Relaxed structures from a DFT study of the etch step (*O)HfF3 + HF(g) + H2O(g) → *OH + HfF4(g) + H2O(g) (HF breaking the last Hf-O back bond, with H2O as the proton's relay; once the site has reacted with 2 HF; Hf in place of the reacting Si atom; the site also has a dative bond to *OH) on α-cristobalite SiO2(101) with 4.9 single silanols per nm²

They can include metastable forms, forms that only their symmetry keeps from distorting, and reference structures, such as a clean host or a free molecule. Many lattices were held, and may come from another functional. Learned potentials proposed many of the starting structures, and made any amorphous part.

A slab (4 F, 20 H, 1 Hf, 64 O and 31 Si atoms), relaxed in r2SCAN+rVV10 with the first 40 atoms held:
120
Lattice="12.8567 0 0 -2.0524 12.6918 0 0 0 25" pbc="T T F"
H 7.08 2.814 6
H 3.353 5.987 6
H -0.375 9.16 6
H 8.755 12.333 6
H 1.73 0.184 6.474
H 10.859 3.357 6.474
H 7.132 6.53 6.474
H 3.405 9.703 6.474
O 5.86 1.102 7.332
O 2.133 4.275 7.332
O 11.262 7.448 7.332
O 7.535 10.621 7.332
Si 6.589 2.542 7.355
Si 2.862 5.715 7.355
Si -0.866 8.888 7.355
Si 8.264 12.061 7.355
Si 2.254 0.295 7.843
O 9.267 0.518 7.774
Si 11.383 3.467 7.843
O 5.539 3.691 7.774
Si 7.656 6.64 7.843
O 1.812 6.864 7.774
Si 3.929 9.813 7.843
O 10.941 10.037 7.774
O 0 2.816 7.898
O 9.129 5.989 7.898
O 5.402 9.162 7.898
O 1.675 12.335 7.898
Si 5.232 0.017 8.345
O 2.383 1.84 8.29
Si 1.505 3.19 8.345
O 11.512 5.013 8.29
Si 10.634 6.363 8.345
O 7.785 8.186 8.29
Si 6.907 9.536 8.345
O 4.058 11.358 8.29
O 7.806 2.577 8.414
O 4.078 5.75 8.414
O 0.351 8.923 8.414
O 9.481 12.096 8.414
Si 9.098 1.717 8.837
Si 5.378 4.893 8.845
O 10.407 2.663 8.87
O 6.679 5.85 8.865
Si 1.649 8.064 8.86
O 2.956 9.019 8.863
Si 10.777 11.237 8.854
O -0.775 12.192 8.865
O 5.332 0.628 9.834
O 1.566 3.836 9.824
O 10.677 7.03 9.811
O 6.915 10.183 9.827
O 8.849 1.094 10.321
O 5.202 4.291 10.334
O 1.464 7.496 10.36
O 10.535 10.691 10.352
H 5.397 11.989 10.989
O 1.821 11.678 11.23
Si 4.656 0.409 11.295
O 0.167 2.197 11.286
Si 0.949 3.609 11.292
O 9.181 5.487 11.276
Si 10.044 6.854 11.282
Si 6.355 9.969 11.324
O 5.479 8.619 11.382
O 3.578 1.629 11.502
O -0.069 4.806 11.633
O 9.082 8.09 11.626
Si 9.519 1.456 11.747
O 5.466 11.321 11.687
Si 5.747 4.528 11.838
O 10.937 0.713 11.867
Si 1.977 7.71 11.889
O -0.281 10.229 11.937
Si -1.745 10.877 11.856
O 9.701 3.04 11.958
O 7.216 3.89 12.056
O 3.455 7.084 12.068
O 5.842 6.094 12.193
Si 12.444 1.101 12.313
Si 8.758 4.319 12.301
O 2.062 9.266 12.282
Si 1.227 10.647 12.341
O -1.596 12.442 12.254
O 2.125 3.603 12.413
O 11.229 6.803 12.375
Si 4.99 7.456 12.418
O 7.524 9.988 12.412
O 5.734 0.486 12.458
Si 3.456 2.725 12.674
O 4.722 3.734 12.829
Si -0.325 5.938 12.768
Si 8.845 9.159 12.831
O 8.508 0.917 12.919
O 0.961 6.908 12.864
O 10.117 10.153 12.896
H 8.511 1.46 13.729
F 4.215 10.316 13.741
O 12.502 1.785 13.792
O 1.188 11.375 13.787
Hf 4.827 12.185 13.816
O 8.916 4.73 13.857
O 5.278 7.901 13.945
H 3.188 1.008 14.115
O 3.371 1.963 14.137
H 9.787 5 14.178
O -0.711 5.229 14.18
H 4.911 8.781 14.158
O 8.65 8.451 14.263
H 1.996 11.478 14.33
H -0.266 4.405 14.403
H 7.742 8.241 14.515
H 12.403 1.203 14.551
F 6.437 11.56 14.691
F 7.243 1.278 14.975
H 4.599 2.29 15.068
H 5.6 3.502 15.087
F 3.307 12.303 15.08
H 6.275 1.987 15.309
O 5.423 2.661 15.535

A slab (4 F, 20 H, 1 Hf, 64 O and 31 Si atoms), relaxed in r2SCAN+rVV10 with the first 40 atoms held:
120
Lattice="12.8567 0 0 -2.0524 12.6918 0 0 0 25" pbc="T T F"
H 7.08 2.814 6
H 3.353 5.987 6
H -0.375 9.16 6
H 8.755 12.333 6
H 1.73 0.184 6.474
H 10.859 3.357 6.474
H 7.132 6.53 6.474
H 3.405 9.703 6.474
O 5.86 1.102 7.332
O 2.133 4.275 7.332
O 11.262 7.448 7.332
O 7.535 10.621 7.332
Si 6.589 2.542 7.355
Si 2.862 5.715 7.355
Si -0.866 8.888 7.355
Si 8.264 12.061 7.355
Si 2.254 0.295 7.843
O 9.267 0.518 7.774
Si 11.383 3.467 7.843
O 5.539 3.691 7.774
Si 7.656 6.64 7.843
O 1.812 6.864 7.774
Si 3.929 9.813 7.843
O 10.941 10.037 7.774
O 0 2.816 7.898
O 9.129 5.989 7.898
O 5.402 9.162 7.898
O 1.675 12.335 7.898
Si 5.232 0.017 8.345
O 2.383 1.84 8.29
Si 1.505 3.19 8.345
O 11.512 5.013 8.29
Si 10.634 6.363 8.345
O 7.785 8.186 8.29
Si 6.907 9.536 8.345
O 4.058 11.358 8.29
O 7.806 2.577 8.414
O 4.078 5.75 8.414
O 0.351 8.923 8.414
O 9.481 12.096 8.414
Si 9.095 1.713 8.847
Si 5.379 4.896 8.842
O 10.407 2.658 8.876
O 6.68 5.853 8.862
Si 1.648 8.06 8.858
O 2.951 9.023 8.864
Si 10.779 11.237 8.853
O -0.771 12.191 8.866
O 1.572 3.847 9.816
O 10.676 7.018 9.817
O 6.914 10.214 9.806
O 5.309 0.622 9.856
O 8.834 1.089 10.342
O 5.206 4.289 10.319
O 1.462 7.455 10.34
O 10.553 10.691 10.352
H 5.567 12.02 11.063
O 0.201 2.142 11.213
Si 0.924 3.585 11.264
O 9.259 5.397 11.277
Si 10.07 6.795 11.295
Si 6.412 9.957 11.311
Si 4.709 0.45 11.351
O 5.532 8.624 11.394
O 2.034 11.667 11.447
O 3.639 1.628 11.649
O -0.141 4.739 11.603
O 9.081 8.002 11.668
O 5.479 11.289 11.695
O 10.976 0.689 11.811
Si 9.539 1.398 11.771
Si 5.754 4.552 11.82
Si -1.684 10.857 11.843
Si 2.003 7.629 11.863
O -0.191 10.282 11.861
O 7.211 3.873 11.996
O 3.503 7.045 11.991
O 9.664 2.963 12.073
O 5.918 6.12 12.14
Si 12.476 1.08 12.274
Si 8.74 4.283 12.329
O 2.056 9.174 12.281
O 7.647 10.027 12.314
O -1.576 12.416 12.281
O 2.066 3.601 12.406
O 11.27 6.789 12.377
Si 5.02 7.438 12.398
Si 1.295 10.582 12.423
O 5.919 0.615 12.467
Si 3.428 2.812 12.751
O 4.655 3.853 12.776
Si -0.314 5.874 12.756
O 1.018 6.783 12.829
Si 8.901 9.135 12.82
O 10.224 10.064 12.874
O 8.625 0.707 12.962
H 5.963 1.427 13.113
F 4.054 10.238 13.622
O 12.518 1.809 13.733
H 8.779 1.065 13.864
O 8.864 4.763 13.862
O 5.251 7.865 13.936
O 1.18 11.184 13.914
Hf 5.03 11.925 13.882
O 3.38 2.172 14.248
H 9.727 5.042 14.195
O -0.688 5.172 14.172
H 4.851 8.723 14.161
H 3.099 1.256 14.349
O 8.643 8.514 14.278
O 6.204 2.323 14.353
H -0.278 4.323 14.369
H 2.003 11.397 14.396
H 12.516 1.247 14.512
H 7.727 8.433 14.567
F 6.381 10.763 14.589
H 5.316 2.407 14.736
H 6.735 1.82 15.001
F 3.422 12.268 14.962
F 7.844 0.544 15.236

A slab (4 F, 20 H, 1 Hf, 64 O and 31 Si atoms), relaxed in r2SCAN+rVV10 with the first 40 atoms held:
120
Lattice="12.8567 0 0 -2.0524 12.6918 0 0 0 25" pbc="T T F"
H 7.08 2.814 6
H 3.353 5.987 6
H -0.375 9.16 6
H 8.755 12.333 6
H 1.73 0.184 6.474
H 10.859 3.357 6.474
H 7.132 6.53 6.474
H 3.405 9.703 6.474
O 5.86 1.102 7.332
O 2.133 4.275 7.332
O 11.262 7.448 7.332
O 7.535 10.621 7.332
Si 6.589 2.542 7.355
Si 2.862 5.715 7.355
Si -0.866 8.888 7.355
Si 8.264 12.061 7.355
Si 2.254 0.295 7.843
O 9.267 0.518 7.774
Si 11.383 3.467 7.843
O 5.539 3.691 7.774
Si 7.656 6.64 7.843
O 1.812 6.864 7.774
Si 3.929 9.813 7.843
O 10.941 10.037 7.774
O 0 2.816 7.898
O 9.129 5.989 7.898
O 5.402 9.162 7.898
O 1.675 12.335 7.898
Si 5.232 0.017 8.345
O 2.383 1.84 8.29
Si 1.505 3.19 8.345
O 11.512 5.013 8.29
Si 10.634 6.363 8.345
O 7.785 8.186 8.29
Si 6.907 9.536 8.345
O 4.058 11.358 8.29
O 7.806 2.577 8.414
O 4.078 5.75 8.414
O 0.351 8.923 8.414
O 9.481 12.096 8.414
Si 5.374 4.895 8.845
Si 9.101 1.713 8.853
O 10.405 2.667 8.873
O 6.68 5.848 8.865
Si 1.649 8.063 8.854
O 2.952 9.027 8.864
Si 10.777 11.235 8.85
O -0.772 12.189 8.865
O 5.276 0.627 9.84
O 1.604 3.877 9.802
O 10.702 7.019 9.818
O 6.878 10.186 9.823
O 5.181 4.301 10.331
O 1.47 7.474 10.34
O 10.548 10.662 10.338
O 8.896 1.096 10.357
H 5.481 11.929 11.076
O 0.411 2.092 11.207
Si 4.733 0.417 11.343
Si 1.056 3.568 11.284
O 9.322 5.419 11.315
Si 10.188 6.785 11.327
Si 6.519 9.961 11.38
O 2.118 11.623 11.495
O 5.75 8.572 11.579
O 11.121 0.724 11.739
O 3.672 1.557 11.734
O -0.045 4.669 11.69
O -0.098 10.181 11.652
Si 9.658 1.379 11.768
O 7.301 3.81 11.841
Si 5.822 4.474 11.806
O 3.613 7.014 11.821
Si 2.111 7.613 11.825
O 9.196 7.972 11.761
Si -1.573 10.812 11.778
O 5.541 11.262 11.779
O 9.773 2.962 12.064
Si 12.627 1.034 12.246
O 5.963 6.019 12.241
O 7.86 10.151 12.233
O -1.427 12.366 12.195
O 6.063 0.617 12.309
Si 8.803 4.236 12.262
O 2.223 9.158 12.28
O 2.252 3.642 12.371
O 11.41 6.738 12.37
Si 5.07 7.365 12.444
Si 1.321 10.496 12.368
Si 3.521 2.765 12.823
O 4.89 3.633 12.827
Si -0.161 5.846 12.809
O 1.157 6.779 12.822
Si 9.026 9.186 12.813
H 6.068 1.386 12.921
O 10.396 10.037 12.882
O 8.825 0.753 13.032
O -0.27 1.68 13.735
H 9.094 1.353 13.909
O 8.9 4.613 13.851
O 0.985 10.983 13.862
Hf 5.239 12.133 13.911
O 5.013 7.734 14.003
F 5.867 10.236 14.097
H 8.589 5.474 14.152
O 8.6 8.581 14.249
H 5.193 8.665 14.228
H 0.452 1.478 14.339
O 3.243 2.182 14.304
O -0.339 5.233 14.289
H 12.14 4.352 14.372
H 1.771 11.171 14.399
F 3.501 11.409 14.39
F 6.565 1.215 14.593
H 7.899 9.051 14.716
H 4.003 1.9 14.826
H 9.041 2.998 14.926
O 9.385 2.093 15.028
F 6.33 12.355 15.492
H 8.843 1.622 15.682

A slab (4 F, 20 H, 1 Hf, 64 O and 31 Si atoms), relaxed in r2SCAN+rVV10 with the first 40 atoms held:
120
Lattice="12.8567 0 0 -2.0524 12.6918 0 0 0 25" pbc="T T F"
H 7.08 2.814 6
H 3.353 5.987 6
H -0.375 9.16 6
H 8.755 12.333 6
H 1.73 0.184 6.474
H 10.859 3.357 6.474
H 7.132 6.53 6.474
H 3.405 9.703 6.474
O 5.86 1.102 7.332
O 2.133 4.275 7.332
O 11.262 7.448 7.332
O 7.535 10.621 7.332
Si 6.589 2.542 7.355
Si 2.862 5.715 7.355
Si -0.866 8.888 7.355
Si 8.264 12.061 7.355
Si 2.254 0.295 7.843
O 9.267 0.518 7.774
Si 11.383 3.467 7.843
O 5.539 3.691 7.774
Si 7.656 6.64 7.843
O 1.812 6.864 7.774
Si 3.929 9.813 7.843
O 10.941 10.037 7.774
O 0 2.816 7.898
O 9.129 5.989 7.898
O 5.402 9.162 7.898
O 1.675 12.335 7.898
Si 5.232 0.017 8.345
O 2.383 1.84 8.29
Si 1.505 3.19 8.345
O 11.512 5.013 8.29
Si 10.634 6.363 8.345
O 7.785 8.186 8.29
Si 6.907 9.536 8.345
O 4.058 11.358 8.29
O 7.806 2.577 8.414
O 4.078 5.75 8.414
O 0.351 8.923 8.414
O 9.481 12.096 8.414
Si 1.646 8.063 8.846
Si 9.101 1.717 8.86
O 10.408 2.669 8.87
Si 5.372 4.89 8.851
O 6.678 5.847 8.866
O 2.957 9.016 8.867
Si 10.784 11.237 8.859
O -0.773 12.194 8.865
O 5.257 0.693 9.803
O 1.561 3.85 9.813
O 10.722 7.009 9.819
O 6.888 10.145 9.858
O 5.149 4.296 10.334
O 1.412 7.475 10.324
O 8.901 1.149 10.373
O 10.613 10.668 10.363
O 1.87 11.568 11.122
Si 4.639 0.324 11.242
O 0.292 2.082 11.237
O 9.269 5.367 11.222
Si 0.986 3.543 11.285
Si 10.134 6.733 11.288
O 5.638 8.432 11.428
Si 6.438 9.818 11.366
O 3.596 1.455 11.711
O -0.08 4.686 11.68
O 9.125 7.924 11.676
Si 9.554 1.406 11.834
Si 5.731 4.416 11.839
O 3.492 6.929 11.836
Si 2.029 7.611 11.814
H 4.933 11.704 11.817
O 11.004 0.726 11.899
O 7.228 3.802 11.882
Si -1.648 10.823 11.87
O -0.171 10.191 11.996
O 5.639 11.059 12.09
O 5.945 0.256 12.2
O 9.668 2.973 12.195
O 2.215 9.169 12.218
Si 12.525 1.061 12.335
Si 8.72 4.278 12.27
O 5.852 5.959 12.305
Si 1.371 10.544 12.286
O -1.547 12.376 12.298
O 2.192 3.592 12.357
O 11.29 6.677 12.404
Si 4.956 7.308 12.408
O 7.661 9.887 12.426
Si 3.434 2.659 12.79
O 4.778 3.56 12.824
Si -0.232 5.843 12.813
O 1.028 6.854 12.822
Si 8.983 9.026 12.846
O 10.261 9.991 12.87
O 8.629 0.749 13.033
H 3.862 12.634 13.135
H 8.228 1.488 13.671
O 1.59 11.282 13.722
O 12.548 1.765 13.798
O 8.808 4.805 13.813
O 4.806 7.818 13.918
H 8.653 5.736 14.022
O 3.04 2.038 14.238
O 8.723 8.233 14.232
H 2.418 11.099 14.19
Hf 6.452 11.563 14.182
H 0.541 1.801 14.256
O -0.351 5.211 14.291
H 5.39 8.468 14.342
F 8.378 11.589 14.335
F 4.415 11.739 14.341
H 12.071 4.357 14.376
H 3.383 1.167 14.464
O 7.699 2.348 14.717
H 8.114 3.225 14.779
H 8.203 8.692 14.903
F 6.348 9.749 14.931
H 7.945 1.826 15.5
F 8.432 0.004 15.74

A slab (4 F, 20 H, 1 Hf, 64 O and 31 Si atoms), relaxed in r2SCAN+rVV10 with the first 40 atoms held:
120
Lattice="12.8567 0 0 -2.0524 12.6918 0 0 0 25" pbc="T T F"
H 7.08 2.814 6
H 3.353 5.987 6
H -0.375 9.16 6
H 8.755 12.333 6
H 1.73 0.184 6.474
H 10.859 3.357 6.474
H 7.132 6.53 6.474
H 3.405 9.703 6.474
O 5.86 1.102 7.332
O 2.133 4.275 7.332
O 11.262 7.448 7.332
O 7.535 10.621 7.332
Si 6.589 2.542 7.355
Si 2.862 5.715 7.355
Si -0.866 8.888 7.355
Si 8.264 12.061 7.355
Si 2.254 0.295 7.843
O 9.267 0.518 7.774
Si 11.383 3.467 7.843
O 5.539 3.691 7.774
Si 7.656 6.64 7.843
O 1.812 6.864 7.774
Si 3.929 9.813 7.843
O 10.941 10.037 7.774
O 0 2.816 7.898
O 9.129 5.989 7.898
O 5.402 9.162 7.898
O 1.675 12.335 7.898
Si 5.232 0.017 8.345
O 2.383 1.84 8.29
Si 1.505 3.19 8.345
O 11.512 5.013 8.29
Si 10.634 6.363 8.345
O 7.785 8.186 8.29
Si 6.907 9.536 8.345
O 4.058 11.358 8.29
O 7.806 2.577 8.414
O 4.078 5.75 8.414
O 0.351 8.923 8.414
O 9.481 12.096 8.414
Si 9.103 1.716 8.848
Si 5.373 4.896 8.843
Si 10.778 11.237 8.849
O 10.406 2.672 8.871
O 6.684 5.842 8.869
Si 1.648 8.062 8.855
O 2.954 9.019 8.865
O -0.774 12.19 8.864
O 5.288 0.624 9.829
O 1.603 3.869 9.809
O 10.669 7.007 9.822
O 6.912 10.196 9.823
O 8.918 1.105 10.349
O 5.16 4.325 10.343
O 1.451 7.454 10.336
O 10.541 10.664 10.335
H 5.332 11.898 11.108
O 0.336 2.132 11.224
Si 4.745 0.443 11.346
Si 1.029 3.589 11.287
Si 10.109 6.816 11.318
Si 6.393 9.934 11.329
O 9.299 5.413 11.367
O 5.612 8.528 11.372
O 1.976 11.688 11.468
O 3.666 1.632 11.611
O -0.051 4.725 11.663
O 9.113 8.016 11.693
O 5.373 11.168 11.743
Si 9.612 1.364 11.791
Si 5.754 4.522 11.825
Si 2.033 7.639 11.841
O -0.186 10.156 11.788
Si -1.647 10.823 11.805
O 11.089 0.749 11.893
O 7.225 3.856 11.944
O 3.52 7.008 11.931
O 9.672 2.941 12.109
O 2.153 9.19 12.235
O -1.457 12.383 12.191
O 5.984 0.619 12.339
Si 12.625 1.063 12.294
Si 8.745 4.242 12.307
O 5.892 6.059 12.284
O 2.203 3.637 12.409
O 11.327 6.798 12.37
Si 5.011 7.421 12.405
O 7.615 10.025 12.364
Si 1.275 10.542 12.387
Si 3.486 2.725 12.786
Si -0.257 5.889 12.777
O 1.058 6.824 12.846
Si 8.91 9.164 12.826
O 8.738 0.572 12.929
O 4.807 3.708 12.882
O 10.223 10.105 12.862
H 9.263 0.019 13.542
O -0.147 1.695 13.791
O 8.7 4.666 13.895
O 5.138 7.956 13.92
O 1.047 11.02 13.903
Hf 4.741 12.278 13.852
F 4.041 10.446 13.968
H 4.72 8.822 14.102
O 3.243 2.055 14.236
O -0.657 5.22 14.203
H 0.649 1.486 14.296
H 5.85 3.559 14.338
H 9.504 4.993 14.32
O 8.667 8.519 14.284
H -0.231 4.39 14.439
H 1.784 11.432 14.386
H 3.821 1.318 14.511
H 7.768 8.545 14.626
F 6.39 11.517 14.639
H 7.361 3.984 14.691
F 3.006 12.635 14.806
H 6.864 2.397 15.05
O 6.573 3.459 15.006
F 7.246 1.201 15.067

A slab (4 F, 20 H, 1 Hf, 64 O and 31 Si atoms), relaxed in r2SCAN+rVV10 with the first 40 atoms held:
120
Lattice="12.8567 0 0 -2.0524 12.6918 0 0 0 25" pbc="T T F"
H 7.08 2.814 6
H 3.353 5.987 6
H -0.375 9.16 6
H 8.755 12.333 6
H 1.73 0.184 6.474
H 10.859 3.357 6.474
H 7.132 6.53 6.474
H 3.405 9.703 6.474
O 5.86 1.102 7.332
O 2.133 4.275 7.332
O 11.262 7.448 7.332
O 7.535 10.621 7.332
Si 6.589 2.542 7.355
Si 2.862 5.715 7.355
Si -0.866 8.888 7.355
Si 8.264 12.061 7.355
Si 2.254 0.295 7.843
O 9.267 0.518 7.774
Si 11.383 3.467 7.843
O 5.539 3.691 7.774
Si 7.656 6.64 7.843
O 1.812 6.864 7.774
Si 3.929 9.813 7.843
O 10.941 10.037 7.774
O 0 2.816 7.898
O 9.129 5.989 7.898
O 5.402 9.162 7.898
O 1.675 12.335 7.898
Si 5.232 0.017 8.345
O 2.383 1.84 8.29
Si 1.505 3.19 8.345
O 11.512 5.013 8.29
Si 10.634 6.363 8.345
O 7.785 8.186 8.29
Si 6.907 9.536 8.345
O 4.058 11.358 8.29
O 7.806 2.577 8.414
O 4.078 5.75 8.414
O 0.351 8.923 8.414
O 9.481 12.096 8.414
Si 9.099 1.721 8.847
Si 5.375 4.894 8.847
O 10.41 2.666 8.873
O 6.681 5.846 8.866
Si 1.647 8.062 8.856
O 2.956 9.017 8.865
Si 10.778 11.237 8.855
O -0.773 12.19 8.865
O 5.301 0.621 9.837
O 1.601 3.864 9.807
O 10.702 7.006 9.82
O 6.912 10.163 9.837
O 5.173 4.312 10.343
O 1.435 7.471 10.342
O 8.857 1.154 10.355
O 10.542 10.685 10.351
H 5.368 11.875 11.077
O 0.319 2.103 11.207
O 9.257 5.34 11.218
Si 4.7 0.376 11.326
Si 1.005 3.563 11.268
Si 10.079 6.735 11.275
Si 6.36 9.887 11.329
O 1.923 11.617 11.325
O 5.551 8.499 11.379
O 3.592 1.55 11.595
O -0.08 4.693 11.635
O 9.076 7.935 11.648
O 5.366 11.147 11.715
O 11.036 0.75 11.795
Si 9.563 1.378 11.795
Si 5.741 4.49 11.844
Si 1.985 7.628 11.862
O -0.244 10.188 11.893
Si -1.712 10.832 11.852
O 7.214 3.846 11.984
O 3.467 6.994 11.961
O 9.625 2.929 12.23
Si 12.54 1.087 12.294
Si 8.735 4.276 12.322
O 5.856 6.033 12.296
O 2.078 9.171 12.301
O -1.576 12.381 12.302
O 5.863 0.503 12.409
O 2.17 3.594 12.393
O 11.243 6.689 12.392
Si 4.969 7.387 12.422
O 7.567 9.937 12.388
Si 1.257 10.564 12.376
Si 3.468 2.692 12.724
O 4.755 3.672 12.846
Si -0.296 5.829 12.774
O 0.993 6.795 12.835
Si 8.868 9.063 12.789
O 8.727 0.502 12.9
O 10.151 10.041 12.856
H 7.237 12.674 13.508
O -0.249 1.706 13.786
O 8.924 4.883 13.82
O 1.15 11.221 13.845
H -0.39 2.647 13.948
O 5.103 7.895 13.944
F 4.094 10.349 13.878
Hf 4.784 12.195 13.853
H 8.646 5.795 13.984
H 4.711 8.775 14.118
O 3.363 2.017 14.219
O -0.535 5.065 14.19
O 8.621 8.276 14.188
H 2.977 1.132 14.289
H 1.944 11.424 14.372
H 11.446 5.164 14.579
F 6.438 11.458 14.65
H 7.929 8.62 14.763
F 7.29 1.225 14.965
H 4.669 2.254 15.145
H 5.658 3.457 15.074
F 3.229 12.419 15.054
H 6.371 1.927 15.303
O 5.51 2.629 15.554

A slab (4 F, 20 H, 1 Hf, 64 O and 31 Si atoms), relaxed in r2SCAN+rVV10 with the first 40 atoms held:
120
Lattice="12.8567 0 0 -2.0524 12.6918 0 0 0 25" pbc="T T F"
H 7.08 2.814 6
H 3.353 5.987 6
H -0.375 9.16 6
H 8.755 12.333 6
H 1.73 0.184 6.474
H 10.859 3.357 6.474
H 7.132 6.53 6.474
H 3.405 9.703 6.474
O 5.86 1.102 7.332
O 2.133 4.275 7.332
O 11.262 7.448 7.332
O 7.535 10.621 7.332
Si 6.589 2.542 7.355
Si 2.862 5.715 7.355
Si -0.866 8.888 7.355
Si 8.264 12.061 7.355
Si 2.254 0.295 7.843
O 9.267 0.518 7.774
Si 11.383 3.467 7.843
O 5.539 3.691 7.774
Si 7.656 6.64 7.843
O 1.812 6.864 7.774
Si 3.929 9.813 7.843
O 10.941 10.037 7.774
O 0 2.816 7.898
O 9.129 5.989 7.898
O 5.402 9.162 7.898
O 1.675 12.335 7.898
Si 5.232 0.017 8.345
O 2.383 1.84 8.29
Si 1.505 3.19 8.345
O 11.512 5.013 8.29
Si 10.634 6.363 8.345
O 7.785 8.186 8.29
Si 6.907 9.536 8.345
O 4.058 11.358 8.29
O 7.806 2.577 8.414
O 4.078 5.75 8.414
O 0.351 8.923 8.414
O 9.481 12.096 8.414
Si 9.097 1.719 8.83
Si 1.649 8.063 8.848
O 10.406 2.669 8.876
Si 5.375 4.894 8.857
O 6.686 5.843 8.864
O 2.955 9.019 8.866
Si 10.779 11.236 8.853
O -0.776 12.195 8.867
O 5.307 0.637 9.826
O 1.567 3.814 9.837
O 10.681 6.992 9.833
O 6.922 10.21 9.814
O 8.85 1.087 10.304
O 1.449 7.454 10.327
O 10.575 10.657 10.347
O 5.182 4.351 10.365
H 5.099 11.616 11.208
Si 10.206 6.692 11.342
O 5.821 8.369 11.307
Si 6.472 9.836 11.315
Si 4.808 0.385 11.351
O 0.458 2.061 11.409
Si 1.11 3.538 11.359
O 9.493 5.236 11.352
O 2.032 11.625 11.371
O 11.122 0.656 11.589
Si 9.622 1.216 11.703
O 3.73 1.539 11.705
O 7.307 3.854 11.841
O 0.005 4.64 11.777
O 3.608 6.998 11.789
Si 2.12 7.622 11.793
O 9.133 7.799 11.809
O -0.123 10.148 11.789
Si -1.608 10.754 11.822
O 5.385 10.946 11.844
Si 5.807 4.469 11.856
O 9.636 2.739 12.223
O 2.24 9.166 12.218
O 6.08 0.438 12.322
Si 12.549 0.96 12.282
Si 8.816 4.129 12.295
O 7.745 9.981 12.294
Si 1.358 10.518 12.345
O -1.508 12.296 12.315
O 2.33 3.624 12.408
O 5.929 5.992 12.386
O 11.447 6.737 12.365
Si 5.078 7.371 12.362
O 8.903 0.276 12.836
Si 3.582 2.684 12.843
Si -0.122 5.867 12.825
O 1.189 6.807 12.836
Si 8.959 9.045 12.83
O 10.31 9.93 12.847
O 4.912 3.608 12.874
H 7.344 12.177 13.122
O 12.197 1.494 13.802
O 5.072 8.025 13.834
O 8.96 4.519 13.886
O 1.184 11.036 13.861
Hf 4.874 12.284 13.934
H 4.633 8.887 13.976
F 3.927 10.556 14.123
H 8.678 5.382 14.208
O 3.262 2.061 14.295
O -0.36 5.243 14.304
O 8.602 8.465 14.296
H 0.092 1.65 14.387
H 1.995 11.132 14.381
H 10.605 1.976 14.644
F 6.426 11.228 14.593
H 3.908 1.43 14.66
H 9.606 3.22 14.778
H 7.868 8.891 14.754
F 5.391 0.201 14.999
F 7.781 1.154 15.014
H 0.031 5.71 15.045
H 8.917 1.705 15.067
O 9.834 2.325 15.151

A slab (4 F, 20 H, 1 Hf, 64 O and 31 Si atoms), relaxed in r2SCAN+rVV10 with the first 40 atoms held:
120
Lattice="12.8567 0 0 -2.0524 12.6918 0 0 0 25" pbc="T T F"
H 7.08 2.814 6
H 3.353 5.987 6
H -0.375 9.16 6
H 8.755 12.333 6
H 1.73 0.184 6.474
H 10.859 3.357 6.474
H 7.132 6.53 6.474
H 3.405 9.703 6.474
O 5.86 1.102 7.332
O 2.133 4.275 7.332
O 11.262 7.448 7.332
O 7.535 10.621 7.332
Si 6.589 2.542 7.355
Si 2.862 5.715 7.355
Si -0.866 8.888 7.355
Si 8.264 12.061 7.355
Si 2.254 0.295 7.843
O 9.267 0.518 7.774
Si 11.383 3.467 7.843
O 5.539 3.691 7.774
Si 7.656 6.64 7.843
O 1.812 6.864 7.774
Si 3.929 9.813 7.843
O 10.941 10.037 7.774
O 0 2.816 7.898
O 9.129 5.989 7.898
O 5.402 9.162 7.898
O 1.675 12.335 7.898
Si 5.232 0.017 8.345
O 2.383 1.84 8.29
Si 1.505 3.19 8.345
O 11.512 5.013 8.29
Si 10.634 6.363 8.345
O 7.785 8.186 8.29
Si 6.907 9.536 8.345
O 4.058 11.358 8.29
O 7.806 2.577 8.414
O 4.078 5.75 8.414
O 0.351 8.923 8.414
O 9.481 12.096 8.414
Si 10.778 11.238 8.85
Si 9.102 1.715 8.852
O 10.406 2.669 8.868
Si 5.377 4.893 8.86
O 6.681 5.849 8.863
Si 1.645 8.063 8.852
O 2.955 9.018 8.869
O -0.772 12.188 8.863
O 5.315 0.599 9.849
O 1.587 3.894 9.791
O 10.669 7.021 9.818
O 6.892 10.181 9.825
O 1.41 7.487 10.339
O 10.532 10.679 10.341
O 8.913 1.105 10.355
O 5.211 4.334 10.368
H 4.936 11.583 11.023
O 0.246 2.163 11.153
Si 0.962 3.609 11.243
O 1.784 11.637 11.212
Si 4.609 0.374 11.298
O 9.167 5.494 11.301
Si 10.062 6.842 11.297
Si 6.391 9.87 11.319
O 5.592 8.476 11.36
O 3.565 1.591 11.546
O -0.105 4.761 11.604
O 9.129 8.088 11.678
Si 9.574 1.455 11.791
Si -1.719 10.881 11.831
O 5.382 11.127 11.751
Si 5.712 4.49 11.904
O 3.45 7.03 11.933
Si 1.967 7.656 11.851
O -0.284 10.16 11.907
O 11.028 0.802 11.979
O 9.689 3.048 11.992
O 7.204 3.881 12.088
O -1.503 12.446 12.177
Si 12.579 1.133 12.291
Si 8.739 4.317 12.311
O 2.097 9.215 12.266
Si 1.219 10.578 12.311
O 5.72 0.358 12.445
O 2.13 3.647 12.36
O 5.792 6.037 12.367
O 11.248 6.773 12.385
Si 4.943 7.41 12.422
O 7.574 10.009 12.368
Si 3.393 2.699 12.72
O 4.712 3.63 12.841
Si -0.317 5.88 12.759
O 0.977 6.849 12.845
Si 8.884 9.189 12.841
O 10.134 10.207 12.894
O 8.64 0.843 13.007
O -0.092 1.829 13.748
Hf 4.98 12.223 13.722
O 1.24 11.254 13.788
H 9.158 1.04 13.896
O 8.917 4.755 13.876
O 5.015 8.013 13.916
H 0.793 1.759 14.138
O 2.99 1.977 14.123
H 4.564 8.845 14.122
H 9.796 5.055 14.155
O -0.698 5.159 14.165
H 3.367 1.108 14.305
H -0.375 4.261 14.311
O 8.641 8.47 14.26
F 3.812 10.731 14.264
H 2.042 11.026 14.286
F 6.445 11.225 14.502
H 7.957 8.841 14.826
F 6.664 0.802 15.135
F 9.775 1.463 15.077
H 8.175 3.717 15.191
H 9.075 2.151 15.481
H 7.313 2.467 15.651
O 8.122 2.977 15.832
